Relaxed structures: Amm2 BaTiO3(100) on I-42d CdSnP2(110)

6 cells of BaTiO3(100) on 2 of CdSnP2(110), with [011] along [1-10]; the film is strained by +4.2% and −4.0% in the plane and +0.5% along its normal. The learned potential PET-MAD placed the film on the substrate, for up to three pairs of terminations. DFT then relaxed up to 6 Å on each side of the interface, with the rest of the substrate held and the rest of the film rigid, and the same atoms of each slab alone.

The interface (30 Ba, 22 Cd, 90 O, 44 P, 22 Sn and 30 Ti atoms), relaxed in r2SCAN+rVV10:
238
Lattice="4.8981 6.7749 0 -9.371 6.7749 0 0 0 56" pbc="T T F"
P -4.746 6.079 7.188
P 2.388 6.079 7.188
P -0.136 2.598 7.461
P -2.372 9.373 7.461
Cd -4.974 3.69 7.962
Cd 2.161 3.69 7.962
Sn -2.649 6.942 7.986
Sn 4.486 6.942 7.986
Cd -5.749 6.757 9.499
Cd 1.385 6.757 9.499
Sn -1.154 3.425 9.615
P -8.188 5.945 9.61
P -1.054 5.945 9.61
Sn -3.391 10.2 9.615
P -3.514 2.551 9.697
P -5.75 9.326 9.697
P 0.04 2.584 11.692
Sn 2.427 3.386 11.746
P -4.672 5.911 11.724
P 2.462 5.911 11.724
P -2.197 9.359 11.692
Sn 0.19 10.161 11.746
Cd -0.013 0.014 11.758
Cd -2.25 6.789 11.758
Cd -1.118 3.388 13.816
P -8.18 5.955 13.849
P -1.046 5.955 13.849
Sn -5.804 6.775 13.816
Sn 1.331 6.775 13.816
P -5.77 9.289 13.783
P 1.365 9.289 13.783
Cd -3.355 10.162 13.816
Sn 0 0 15.906
P 0.034 2.514 15.939
Cd -4.686 3.388 15.906
Cd 2.449 3.387 15.906
P -4.613 5.955 15.873
P 2.521 5.955 15.873
Sn -2.237 6.775 15.906
P -2.203 9.289 15.939
P -3.495 2.567 18.029
Sn -1.118 3.388 17.996
P -1.084 5.902 17.963
Cd -5.804 6.775 17.996
Cd 1.331 6.775 17.996
P -5.731 9.342 18.029
Sn -3.355 10.162 17.996
P -3.321 12.676 17.963
Cd 0 0 20.086
P 0.072 2.567 20.053
Sn -4.686 3.388 20.086
Sn 2.449 3.387 20.086
P -4.652 5.902 20.119
P 2.483 5.901 20.119
Cd -2.237 6.775 20.086
P -2.164 9.342 20.053
P -5.77 9.289 22.143
P 1.365 9.289 22.143
Cd -1.118 3.388 22.176
P -8.18 5.955 22.209
P -1.046 5.955 22.209
Sn -5.804 6.775 22.176
Sn 1.331 6.775 22.176
Cd -3.355 10.162 22.176
P 0.124 2.483 24.23
P 2.604 5.873 24.152
Sn -2.288 6.811 24.233
Cd 0.106 10.217 24.188
P -4.685 6.01 24.292
Sn -9.324 6.754 24.294
P -2.304 9.337 24.367
Cd -6.829 10.086 24.357
P -3.375 2.464 26.137
P -0.976 5.875 26.142
Cd 1.42 6.68 26.213
Sn -1.039 3.386 26.252
Cd -5.885 6.849 26.467
Sn -3.449 10.184 26.493
P -3.391 12.72 26.479
P -5.847 9.406 26.659
Sn -4.68 3.543 27.889
Cd -2.252 6.784 28.091
P -4.54 5.885 28.43
Cd 4.474 6.966 28.357
P -1.98 9.287 28.354
P -0.175 2.733 28.524
P 2.116 6.173 28.548
Sn 2.185 3.699 28.613
O -6.204 9.974 30.345
O -0.327 7.942 30.827
O -3.917 12.975 30.822
O -2.363 1.829 30.934
O -2.802 4.547 30.869
O 0.041 5.172 30.943
Ti 1.025 6.635 30.93
O -6.003 6.879 30.944
O 0.461 2.255 31.002
Ti -1.397 3.285 30.958
O -5.564 4.073 30.991
Ti -4.555 5.5 30.959
O -3.098 7.475 30.952
Ti -2.11 8.932 30.975
O -3.511 10.207 31.029
Ti -7.705 7.632 31.101
Ti -5.093 11.353 31.092
O 2.795 5.694 31.207
Ba -1.679 6.144 32.829
Ba -4.797 8.394 32.84
Ba 0.783 9.514 32.838
O -1.25 3.395 32.906
Ba 1.459 3.893 32.859
O -4.405 5.679 32.925
Ba 3.849 7.33 32.941
O -7.551 7.815 32.928
O -1.922 9.019 32.938
O -5.072 11.208 32.937
Ba -2.313 11.736 32.944
O 1.125 6.806 32.958
O -2.444 1.799 34.918
O 0.319 2.285 34.916
Ti -1.382 3.272 34.919
O -5.557 4.037 34.912
O -2.803 4.566 34.905
O -0.003 5.139 34.91
Ti -4.498 5.513 34.912
O 2.762 5.667 34.911
Ti 1.039 6.626 34.894
O -5.948 6.81 34.925
O -3.144 7.419 34.907
O -0.38 7.929 34.949
Ti -2.061 8.872 34.919
O -6.252 9.661 34.92
O -3.49 10.196 34.93
O -3.806 13.055 34.933
Ti -7.642 7.749 34.975
Ti -5.195 11.134 34.967
O -1.281 3.37 36.911
Ba 1.441 3.874 36.912
O -4.405 5.629 36.911
Ba -1.682 6.133 36.912
O 1.168 6.758 36.911
Ba 3.89 7.262 36.912
O -7.529 7.887 36.911
Ba -4.806 8.391 36.912
O -1.956 9.016 36.911
Ba 0.767 9.52 36.912
O -5.079 11.274 36.911
Ba -2.357 11.779 36.912
O 0.296 2.26 38.906
Ti -1.396 3.249 38.907
O -2.828 4.518 38.906
O -0.018 5.152 38.907
Ti -4.52 5.507 38.907
O 2.745 5.647 38.906
Ti 1.053 6.636 38.907
O -5.952 6.777 38.906
O -3.141 7.41 38.907
Ti -7.643 7.765 38.907
O -0.379 7.906 38.906
O 2.431 8.54 38.907
Ti -2.071 8.894 38.907
O -6.265 9.669 38.907
O -3.503 10.164 38.906
O -0.692 10.798 38.907
Ti -5.194 11.153 38.907
O -3.816 13.056 38.907
O -1.281 3.37 40.902
Ba 1.441 3.874 40.902
O -4.405 5.629 40.902
Ba -1.682 6.133 40.902
O 1.168 6.758 40.902
Ba 3.89 7.262 40.902
O -7.529 7.887 40.902
Ba -4.806 8.391 40.902
O -1.956 9.016 40.902
Ba 0.767 9.52 40.902
O -5.079 11.274 40.902
Ba -2.357 11.779 40.902
O 0.296 2.26 42.896
Ti -1.396 3.249 42.897
O -2.828 4.518 42.896
O -0.018 5.152 42.897
Ti -4.52 5.507 42.897
O 2.745 5.647 42.896
Ti 1.053 6.636 42.897
O -5.952 6.777 42.896
O -3.141 7.41 42.897
Ti -7.643 7.765 42.897
O -0.379 7.906 42.896
O 2.431 8.54 42.897
Ti -2.071 8.894 42.897
O -6.265 9.669 42.897
O -3.503 10.164 42.896
O -0.692 10.798 42.897
Ti -5.194 11.153 42.897
O -3.816 13.056 42.897
O -1.283 3.374 44.873
Ba 1.441 3.867 44.865
O -4.407 5.632 44.873
Ba -1.683 6.126 44.865
O 1.166 6.761 44.873
Ba 3.89 7.255 44.865
O -7.531 7.89 44.873
Ba -4.807 8.384 44.865
O -1.958 9.019 44.873
Ba 0.766 9.513 44.865
O -5.082 11.278 44.873
Ba -2.358 11.772 44.865
O 0.297 2.275 46.884
Ti -1.384 3.251 46.92
O -2.826 4.533 46.884
O -0.021 5.128 46.925
Ti -4.508 5.509 46.92
O 2.746 5.662 46.884
Ti 1.065 6.638 46.92
O -5.95 6.791 46.884
O -3.145 7.387 46.925
Ti -7.632 7.768 46.92
O -0.377 7.92 46.884
O 2.428 8.516 46.925
Ti -2.059 8.897 46.92
O -6.268 9.645 46.925
O -3.501 10.179 46.884
O -0.696 10.774 46.925
Ti -5.183 11.155 46.92
O -3.819 13.032 46.925
O -1.274 3.387 48.816
Ba 1.433 3.854 48.782
O -4.398 5.646 48.816
Ba -1.691 6.112 48.782
O 1.175 6.775 48.816
Ba 3.882 7.241 48.782
O -7.522 7.904 48.816
Ba -4.815 8.37 48.782
O -1.949 9.033 48.816
Ba 0.758 9.499 48.782
O -5.072 11.291 48.816
Ba -2.366 11.758 48.782

The strained slab of Amm2 BaTiO3(100) alone (30 Ba, 90 O and 30 Ti atoms), relaxed in r2SCAN+rVV10:
150
Lattice="4.8981 6.7749 0 -9.371 6.7749 0 0 0 32" pbc="T T F"
O 0.332 2.322 7.038
O -2.792 4.58 7.038
O 2.781 5.71 7.037
O -5.916 6.839 7.038
O -0.343 7.968 7.037
O -3.466 10.226 7.038
O -2.41 1.821 7.141
O -5.534 4.079 7.141
O 0.039 5.208 7.141
O -8.658 6.337 7.141
O -3.085 7.466 7.141
O -6.208 9.725 7.141
Ti -1.383 3.243 7.21
Ti -4.507 5.502 7.21
Ti 1.066 6.631 7.21
Ti -7.631 7.76 7.21
Ti -2.058 8.889 7.21
Ti -5.182 11.148 7.21
Ba 1.451 3.873 9.005
Ba -1.673 6.132 9.005
Ba 3.9 7.26 9.005
Ba -4.797 8.39 9.005
Ba 0.776 9.519 9.005
Ba -2.347 11.777 9.005
O -1.281 3.382 9.087
O -4.405 5.64 9.087
O 1.168 6.769 9.087
O -7.528 7.899 9.087
O -1.956 9.028 9.087
O -5.079 11.286 9.087
O -2.449 1.771 11.088
O 0.307 2.289 11.082
Ti -1.393 3.234 11.101
O -5.573 4.029 11.088
O -2.817 4.548 11.082
O 0 5.158 11.088
Ti -4.516 5.492 11.101
O 2.756 5.677 11.082
O -8.697 6.287 11.088
Ti 1.057 6.622 11.101
O -5.941 6.806 11.082
O -3.124 7.417 11.088
Ti -7.64 7.751 11.101
O -0.368 7.935 11.082
Ti -2.067 8.88 11.101
O -6.248 9.675 11.088
O -3.492 10.194 11.082
Ti -5.191 11.139 11.101
O -1.284 3.367 13.072
Ba 1.439 3.871 13.072
O -4.407 5.625 13.072
Ba -1.685 6.13 13.072
O 1.165 6.754 13.072
Ba 3.888 7.259 13.072
O -7.531 7.884 13.072
Ba -4.808 8.388 13.072
O -1.958 9.013 13.072
Ba 0.764 9.517 13.072
O -5.082 11.271 13.072
Ba -2.359 11.775 13.072
O 0.293 2.256 15.067
Ti -1.398 3.245 15.067
O -2.831 4.515 15.067
O -0.02 5.149 15.068
Ti -4.522 5.504 15.067
O 2.742 5.644 15.067
Ti 1.051 6.633 15.067
O -5.954 6.773 15.067
O -3.144 7.407 15.068
Ti -7.646 7.762 15.067
O -0.381 7.902 15.067
O 2.429 8.536 15.068
Ti -2.073 8.891 15.067
O -6.267 9.665 15.068
O -3.505 10.161 15.067
O -0.695 10.794 15.068
Ti -5.197 11.149 15.067
O -3.818 13.053 15.068
O -1.284 3.367 17.062
Ba 1.439 3.871 17.063
O -4.407 5.625 17.062
Ba -1.685 6.13 17.063
O 1.165 6.754 17.062
Ba 3.888 7.259 17.063
O -7.531 7.884 17.062
Ba -4.808 8.388 17.063
O -1.958 9.013 17.062
Ba 0.764 9.517 17.063
O -5.082 11.271 17.062
Ba -2.359 11.775 17.063
O 0.293 2.256 19.057
Ti -1.398 3.245 19.058
O -2.831 4.515 19.057
O -0.02 5.149 19.058
Ti -4.522 5.504 19.058
O 2.742 5.644 19.057
Ti 1.051 6.633 19.058
O -5.954 6.773 19.057
O -3.144 7.407 19.058
Ti -7.646 7.762 19.058
O -0.381 7.902 19.057
O 2.429 8.536 19.058
Ti -2.073 8.891 19.058
O -6.267 9.665 19.058
O -3.505 10.161 19.057
O -0.695 10.794 19.058
Ti -5.197 11.149 19.058
O -3.818 13.053 19.058
O -1.286 3.37 21.034
Ba 1.438 3.864 21.026
O -4.409 5.629 21.034
Ba -1.685 6.123 21.026
O 1.163 6.758 21.034
Ba 3.888 7.252 21.026
O -7.533 7.887 21.034
Ba -4.809 8.381 21.026
O -1.96 9.016 21.034
Ba 0.764 9.51 21.026
O -5.084 11.274 21.034
Ba -2.36 11.768 21.026
O 0.295 2.272 23.045
O -2.829 4.53 23.045
O 2.744 5.659 23.045
O -5.952 6.788 23.045
O -0.38 7.917 23.045
O -3.503 10.176 23.045
Ti -1.387 3.248 23.081
O -0.023 5.125 23.085
Ti -4.511 5.506 23.081
Ti 1.062 6.635 23.081
O -3.147 7.383 23.085
Ti -7.634 7.764 23.081
O 2.426 8.512 23.085
Ti -2.062 8.893 23.081
O -6.271 9.642 23.085
O -0.698 10.771 23.085
Ti -5.185 11.152 23.081
O -3.822 13.029 23.085
Ba 1.43 3.85 24.942
Ba -1.693 6.109 24.942
Ba 3.879 7.238 24.942
Ba -4.817 8.367 24.942
Ba 0.756 9.496 24.942
Ba -2.368 11.755 24.942
O -1.277 3.384 24.977
O -4.4 5.642 24.977
O 1.173 6.771 24.977
O -7.524 7.901 24.977
O -1.951 9.03 24.977
O -5.075 11.288 24.977

The interface (30 Ba, 22 Cd, 90 O, 44 P, 22 Sn and 30 Ti atoms), relaxed in r2SCAN+rVV10:
238
Lattice="4.8981 6.7749 0 -9.371 6.7749 0 0 0 56" pbc="T T F"
P -4.746 6.079 6.737
P 2.388 6.079 6.737
P -0.136 2.598 7.01
P -2.372 9.373 7.01
Cd -4.974 3.69 7.511
Cd 2.161 3.69 7.511
Sn -2.649 6.942 7.534
Sn 4.486 6.942 7.534
Cd -5.749 6.757 9.047
Cd 1.385 6.757 9.047
P -3.514 2.551 9.246
Sn -1.154 3.425 9.164
P -8.188 5.945 9.159
P -1.054 5.945 9.159
P -5.75 9.326 9.246
Sn -3.391 10.2 9.164
P 0.04 2.584 11.241
P -2.197 9.359 11.241
Cd -0.013 0.014 11.307
Sn 2.427 3.386 11.295
P -4.672 5.911 11.273
P 2.462 5.911 11.273
Cd -2.25 6.789 11.307
Sn 0.19 10.161 11.295
P -5.77 9.289 13.332
P 1.365 9.289 13.332
Cd -1.118 3.388 13.365
P -8.18 5.955 13.398
P -1.046 5.955 13.398
Sn -5.804 6.775 13.365
Sn 1.331 6.775 13.365
Cd -3.355 10.162 13.365
P -4.613 5.955 15.422
P 2.521 5.955 15.422
Sn 0 0 15.455
P 0.034 2.514 15.488
Cd -4.686 3.388 15.455
Cd 2.449 3.387 15.455
Sn -2.237 6.775 15.455
P -2.203 9.289 15.488
Sn -1.118 3.388 17.545
P -1.084 5.902 17.512
Cd -5.804 6.775 17.545
Cd 1.331 6.775 17.545
Sn -3.355 10.162 17.545
P -3.321 12.676 17.512
P -3.495 2.567 17.578
P -5.731 9.342 17.578
Cd 0 0 19.635
P 0.072 2.567 19.602
Sn -4.686 3.388 19.635
Sn 2.449 3.387 19.635
Cd -2.237 6.775 19.635
P -2.164 9.342 19.602
P -4.652 5.902 19.668
P 2.483 5.901 19.668
Cd -1.118 3.388 21.725
Sn -5.804 6.775 21.725
Sn 1.331 6.775 21.725
P -5.77 9.289 21.692
P 1.365 9.289 21.692
Cd -3.355 10.162 21.725
P -8.18 5.955 21.758
P -1.046 5.955 21.758
Sn -0.002 0.018 23.802
Cd 2.423 3.389 23.798
P -4.593 5.95 23.782
P 2.515 5.961 23.801
Sn -2.216 6.791 23.816
Cd 0.202 10.156 23.814
P 0.004 2.535 23.862
P -2.219 9.309 23.856
P -8.184 5.929 25.849
Sn -1.17 3.414 25.932
P -1.073 5.938 25.9
Cd -5.742 6.71 25.938
P -5.748 9.298 25.946
Sn -3.374 10.187 25.934
P -3.539 2.56 25.984
Cd 1.367 6.763 25.976
Sn 2.199 3.724 27.606
Cd 4.605 6.978 27.616
Cd -2.61 6.965 27.664
Sn -4.88 3.66 27.828
P -0.024 2.703 28.073
P -2.307 9.488 28.09
P 2.386 6.035 28.244
P -4.879 6.073 28.251
O -0.578 0.51 31.321
O -3.761 2.778 31.31
Ba -1.024 3.259 31.328
O 1.85 3.865 31.314
O -1.31 6.176 31.342
Ba -7.247 7.733 31.324
Ba -4.813 11.146 31.32
O -6.879 5.029 31.38
Ba -4.15 5.525 31.401
Ba 1.406 6.639 31.352
O -4.425 8.437 31.372
Ba -1.719 8.902 31.377
O -2.165 1.673 33.245
O 0.648 2.259 33.225
Ti 1.735 3.757 33.208
O -2.474 4.518 33.246
O 3.102 5.653 33.213
Ti -1.395 6.027 33.231
Ti 4.189 7.158 33.204
O -0.031 7.919 33.248
Ti -4.52 8.3 33.24
Ti 1.052 9.419 33.231
Ti -2.076 11.675 33.24
O -5.286 3.925 33.293
O 0.291 5.054 33.255
O -8.409 6.194 33.291
O -5.614 6.794 33.256
O -2.841 7.312 33.296
O -5.96 9.587 33.291
O -3.166 10.169 33.26
O -0.63 0.512 35.287
O -3.739 2.762 35.281
Ba -1.011 3.261 35.277
O 1.822 3.897 35.287
O -6.865 5.028 35.304
Ba -4.14 5.527 35.288
O -1.287 6.15 35.289
Ba 1.44 6.648 35.276
Ba -7.266 7.785 35.284
O -4.419 8.418 35.304
Ba -1.691 8.912 35.289
Ba -4.819 11.176 35.283
O -2.163 1.655 37.258
O 0.647 2.289 37.258
Ti 1.718 3.773 37.258
O -5.287 3.913 37.258
O -2.476 4.547 37.258
O 0.286 5.042 37.258
O 3.096 5.676 37.258
Ti -1.406 6.031 37.258
O -8.41 6.172 37.258
O -5.6 6.806 37.258
Ti 4.167 7.16 37.258
O -2.838 7.301 37.258
O -0.027 7.935 37.258
Ti -4.529 8.29 37.258
Ti 1.043 9.419 37.258
O -5.961 9.559 37.258
O -3.151 10.193 37.258
Ti -2.08 11.677 37.258
O -0.616 0.507 39.253
O -3.74 2.765 39.253
Ba -1.017 3.27 39.254
O 1.833 3.894 39.253
O -6.864 5.024 39.253
Ba -4.141 5.528 39.254
O -1.291 6.153 39.253
Ba 1.432 6.657 39.254
Ba -7.265 7.786 39.254
O -4.415 8.411 39.253
Ba -1.692 8.915 39.254
Ba -4.816 11.174 39.254
O -2.163 1.655 41.248
O 0.647 2.289 41.249
Ti 1.718 3.773 41.249
O -5.287 3.913 41.248
O -2.476 4.547 41.249
O 0.286 5.042 41.248
O 3.096 5.676 41.249
Ti -1.406 6.031 41.249
O -8.41 6.172 41.248
O -5.6 6.806 41.249
Ti 4.167 7.16 41.249
O -2.838 7.301 41.248
O -0.027 7.935 41.249
Ti -4.529 8.29 41.249
Ti 1.043 9.419 41.249
O -5.961 9.559 41.248
O -3.151 10.193 41.249
Ti -2.08 11.677 41.249
O -0.616 0.507 43.243
O -3.74 2.765 43.243
Ba -1.017 3.27 43.244
O 1.833 3.894 43.243
O -6.864 5.024 43.243
Ba -4.141 5.528 43.244
O -1.291 6.153 43.243
Ba 1.432 6.657 43.244
Ba -7.265 7.786 43.244
O -4.415 8.411 43.243
Ba -1.692 8.915 43.244
Ba -4.816 11.174 43.244
O -2.143 1.688 45.235
O 0.673 2.302 45.229
Ti 1.717 3.767 45.214
O -5.267 3.947 45.235
O -2.451 4.56 45.229
O 0.306 5.076 45.235
O 3.122 5.689 45.229
Ti -1.407 6.025 45.214
O -8.39 6.205 45.235
O -5.575 6.819 45.229
Ti 4.166 7.154 45.214
O -2.818 7.334 45.235
O -0.002 7.948 45.229
Ti -4.531 8.284 45.214
Ti 1.042 9.413 45.214
O -5.941 9.592 45.235
O -3.126 10.206 45.229
Ti -2.081 11.671 45.214
O -0.611 0.522 47.224
O -3.735 2.78 47.224
O 1.838 3.909 47.224
O -6.858 5.039 47.224
O -1.286 6.168 47.224
O -4.409 8.426 47.224
Ba -1.009 3.272 47.306
Ba -4.132 5.53 47.306
Ba 1.44 6.659 47.306
Ba -7.256 7.788 47.306
Ba -1.683 8.918 47.306
Ba -4.807 11.176 47.306
Ti 1.726 3.776 49.105
Ti -1.397 6.034 49.105
Ti 4.176 7.163 49.105
Ti -4.521 8.292 49.105
Ti 1.052 9.422 49.105
Ti -2.072 11.68 49.105
O 0.711 2.348 49.176
O -2.412 4.606 49.176
O 3.16 5.735 49.176
O -5.536 6.864 49.176
O 0.037 7.994 49.176
O -3.087 10.252 49.176
O -2.116 1.718 49.291
O -5.24 3.976 49.291
O 0.333 5.105 49.291
O -8.364 6.234 49.291
O -2.791 7.363 49.291
O -5.915 9.622 49.291

The strained slab of Amm2 BaTiO3(100) alone (30 Ba, 90 O and 30 Ti atoms), relaxed in r2SCAN+rVV10:
150
Lattice="4.8981 6.7749 0 -9.371 6.7749 0 0 0 32" pbc="T T F"
O -0.59 0.537 7.019
O -3.714 2.795 7.019
O 1.859 3.924 7.02
O -6.837 5.054 7.019
O -1.265 6.183 7.019
O -4.389 8.441 7.019
Ba -1.004 3.259 7.057
Ba -4.128 5.518 7.057
Ba 1.444 6.645 7.057
Ba -7.252 7.776 7.057
Ba -1.68 8.904 7.057
Ba -4.803 11.163 7.057
O 0.668 2.281 8.918
Ti 1.755 3.788 8.919
O -2.456 4.54 8.918
O 3.117 5.669 8.918
Ti -1.369 6.046 8.919
O -5.58 6.798 8.919
Ti 4.204 7.175 8.919
O -0.007 7.927 8.918
Ti -4.493 8.304 8.919
Ti 1.08 9.434 8.918
O -3.13 10.185 8.918
Ti -2.044 11.692 8.918
O -2.136 1.69 8.954
O -5.26 3.948 8.954
O 0.313 5.077 8.953
O -8.384 6.206 8.954
O -2.811 7.335 8.954
O -5.934 9.594 8.954
O -0.597 0.524 10.962
O -3.721 2.782 10.962
Ba -0.994 3.279 10.977
O 1.852 3.911 10.961
O -6.844 5.04 10.962
Ba -4.117 5.537 10.977
O -1.272 6.17 10.961
Ba 1.455 6.666 10.977
Ba -7.241 7.795 10.977
O -4.395 8.428 10.961
Ba -1.668 8.925 10.977
Ba -4.792 11.183 10.977
O -2.14 1.67 12.943
O 0.67 2.303 12.944
Ti 1.741 3.787 12.943
O -5.264 3.928 12.943
O -2.454 4.562 12.944
O 0.309 5.057 12.943
O 3.119 5.691 12.944
Ti -1.383 6.046 12.943
O -8.388 6.186 12.943
O -5.577 6.82 12.944
Ti 4.19 7.175 12.943
O -2.815 7.315 12.943
O -0.005 7.949 12.944
Ti -4.507 8.304 12.943
Ti 1.066 9.433 12.943
O -5.939 9.574 12.943
O -3.128 10.207 12.944
Ti -2.058 11.692 12.943
O -0.593 0.522 14.938
O -3.717 2.78 14.938
Ba -0.995 3.284 14.939
O 1.856 3.909 14.938
O -6.841 5.038 14.938
Ba -4.118 5.543 14.939
O -1.268 6.167 14.938
Ba 1.454 6.672 14.939
Ba -7.242 7.801 14.939
O -4.392 8.426 14.938
Ba -1.669 8.93 14.939
Ba -4.793 11.188 14.939
O -2.14 1.67 16.933
O 0.67 2.303 16.934
Ti 1.741 3.787 16.934
O -5.264 3.928 16.933
O -2.454 4.562 16.934
O 0.309 5.057 16.933
O 3.119 5.691 16.934
Ti -1.383 6.046 16.934
O -8.388 6.186 16.933
O -5.577 6.82 16.934
Ti 4.19 7.175 16.934
O -2.815 7.315 16.933
O -0.005 7.949 16.934
Ti -4.507 8.304 16.934
Ti 1.066 9.433 16.934
O -5.939 9.574 16.933
O -3.128 10.207 16.934
Ti -2.058 11.692 16.934
O -0.593 0.522 18.928
O -3.717 2.78 18.928
Ba -0.995 3.284 18.929
O 1.856 3.909 18.928
O -6.841 5.038 18.928
Ba -4.118 5.543 18.929
O -1.268 6.167 18.928
Ba 1.454 6.672 18.929
Ba -7.242 7.801 18.929
O -4.392 8.426 18.928
Ba -1.669 8.93 18.929
Ba -4.793 11.188 18.929
O -2.12 1.703 20.92
O 0.696 2.317 20.914
Ti 1.74 3.782 20.899
O -5.244 3.961 20.92
O -2.428 4.575 20.914
O 0.329 5.09 20.92
O 3.145 5.704 20.914
Ti -1.384 6.04 20.899
O -8.368 6.22 20.92
O -5.552 6.833 20.914
Ti 4.189 7.169 20.899
O -2.795 7.349 20.92
O 0.021 7.962 20.914
Ti -4.508 8.298 20.899
Ti 1.065 9.427 20.899
O -5.919 9.607 20.92
O -3.103 10.221 20.914
Ti -2.059 11.686 20.899
O -0.588 0.537 22.909
O -3.712 2.795 22.909
O 1.861 3.924 22.909
O -6.836 5.053 22.909
O -1.263 6.182 22.909
O -4.386 8.441 22.909
Ba -0.986 3.286 22.991
Ba -4.11 5.545 22.991
Ba 1.463 6.674 22.991
Ba -7.233 7.803 22.991
Ba -1.661 8.932 22.991
Ba -4.784 11.191 22.991
Ti 1.749 3.79 24.79
Ti -1.374 6.049 24.79
Ti 4.198 7.178 24.79
Ti -4.498 8.307 24.79
Ti 1.075 9.436 24.79
Ti -2.049 11.694 24.79
O 0.734 2.362 24.861
O -2.39 4.621 24.861
O 3.183 5.75 24.861
O -5.513 6.879 24.861
O 0.059 8.008 24.861
O -3.064 10.267 24.861
O -2.094 1.732 24.976
O -5.217 3.99 24.976
O 0.356 5.12 24.976
O -8.341 6.249 24.976
O -2.768 7.378 24.976
O -5.892 9.636 24.976
